Relaxed structures from a DFT study of the gas-phase insertion MoOF4 + SiCl2 → MoO(SiCl2F)F3

They can include metastable forms and fragments. Learned potentials proposed many of the starting structures.

A free molecule (2 Cl, 4 F, 1 Mo, 1 O and 1 Si atoms, singlet), relaxed in ωB97X-D3(BJ):
9
pbc="F F F"
Mo 0.986 0.397 -0.646
F 0.698 1.785 0.538
F 2.767 0.291 -0.161
F 0.913 -1.418 -0.972
F -2.046 0.939 0.941
Si -1.131 -0.295 0.562
Cl -0.385 -1.114 2.26
Cl -2.26 -1.62 -0.455
O 0.458 1.035 -2.065

The reactants' complex (2 Cl, 4 F, 1 Mo, 1 O and 1 Si atoms, singlet), relaxed in ωB97X-D3(BJ):
9
pbc="F F F"
Mo 0.602 -0.323 0.806
F 0.222 1.455 0.939
F 0.768 -1.968 0.022
F 2.39 -0.072 0.926
F -1.272 -0.439 0.062
O 0.198 -0.795 2.315
Cl 0.739 0.376 -1.763
Si -1.487 -0.087 -1.815
Cl -2.159 1.853 -1.492
